Relaxed crystal structures

Zn2Mo3O8 (P63mc), relaxed in r2SCAN+U:
{"group": "P6_3mc", "cell": {"a": 5.773, "c": 9.91}, "sites": [["Mo", "6c", 0.1454, 0.8546, 0.25], ["Zn", "2b", "1/3", "2/3", 0.9482], ["Zn", "2b", "1/3", "2/3", 0.5163], ["O", "2a", 0, 0, 0.3928], ["O", "2b", "1/3", "2/3", 0.1443], ["O", "6c", 0.4881, 0.5119, 0.3651], ["O", "6c", 0.1669, 0.8331, 0.6336]]}

Rh2MoO6 (P42/mnm), no spin, relaxed in r2SCAN+U:
{"group": "P4_2/mnm", "cell": {"a": 4.608, "c": 9.085}, "sites": [["Mo", "2a", 0, 0, 0], ["Rh", "4e", 0, 0, 0.3317], ["O", "4f", 0.3018, 0.3018, 0], ["O", "8j", 0.3038, 0.3038, 0.3433]]}

Ga2MoO6 (P321), relaxed in r2SCAN+U:
{"group": "P321", "cell": {"a": 8.443, "c": 4.461}, "sites": [["Ga", "3e", 0.6368, 0, 0], ["Ga", "3f", 0.3019, 0, 0.5], ["Mo", "1a", 0, 0, 0], ["Mo", "2d", "1/3", "2/3", 0.5028], ["O", "6g", 0.0955, 0.8776, 0.7665], ["O", "6g", 0.4599, 0.5761, 0.7394], ["O", "6g", 0.2195, 0.7709, 0.2662]]}

Sr2MgMoO6 (P21/c), relaxed in r2SCAN+U:
{"group": "P2_1/n", "cell": {"a": 5.603, "b": 5.578, "c": 7.879, "beta": 90.06}, "sites": [["Sr", "4e", 0.9979, 0.0089, 0.2498], ["Mg", "2c", 0, 0.5, 0], ["Mo", "2b", 0.5, 0, 0], ["O", "4e", 0.0468, 0.4969, 0.2594], ["O", "4e", 0.7269, 0.2547, 0.0243], ["O", "4e", 0.2469, 0.2283, 0.9759]]}

Mg3MoO6 (R-3), relaxed in r2SCAN+U:
{"group": "R-3", "cell": {"a": 8.607, "c": 10.124}, "sites": [["Mg", "18f", 0.0427, 0.2699, 0.2067], ["Mo", "3a", 0, 0, 0], ["Mo", "3b", 0, 0, 0.5], ["O", "18f", 0.0242, 0.1977, 0.3973], ["O", "18f", 0.1863, 0.165, 0.114]]}

ScAlMoO6 (P321), relaxed in r2SCAN+U:
{"group": "P321", "cell": {"a": 8.466, "c": 4.594}, "sites": [["Sc", "3e", 0.6374, 0, 0], ["Al", "3f", 0.3044, 0, 0.5], ["Mo", "1a", 0, 0, 0], ["Mo", "2d", "1/3", "2/3", 0.4988], ["O", "6g", 0.1057, 0.8913, 0.7626], ["O", "6g", 0.4684, 0.5864, 0.7247], ["O", "6g", 0.2285, 0.7831, 0.2775]]}

InAlMoO6 (P321), relaxed in r2SCAN+U:
{"group": "P321", "cell": {"a": 8.543, "c": 4.624}, "sites": [["In", "3e", 0.6358, 0, 0], ["Al", "3f", 0.3029, 0, 0.5], ["Mo", "1a", 0, 0, 0], ["Mo", "2d", "1/3", "2/3", 0.5006], ["O", "6g", 0.1066, 0.8956, 0.7595], ["O", "6g", 0.4725, 0.5924, 0.7229], ["O", "6g", 0.2308, 0.7836, 0.2808]]}

ScAlMoO6 (Pbcn), relaxed in r2SCAN+U:
{"group": "Pbcn", "cell": {"a": 4.609, "b": 16.585, "c": 4.922}, "sites": [["Sc", "4c", 0, 0.0622, 0.25], ["Mo", "4c", 0, 0.3809, 0.25], ["Al", "4c", 0, 0.7265, 0.25], ["O", "8d", 0.2911, 0.1366, 0.4281], ["O", "8d", 0.2572, 0.4576, 0.3914], ["O", "8d", 0.2666, 0.7938, 0.4254]]}

ScAlMoO6 (P312), relaxed in r2SCAN+U:
{"group": "P312", "cell": {"a": 4.936, "c": 4.559}, "sites": [["Sc", "1a", 0, 0, 0], ["Al", "1d", "1/3", "2/3", 0.5], ["Mo", "1f", "2/3", "1/3", 0.5], ["O", "6l", 0.3518, -0.0023, 0.2729]]}
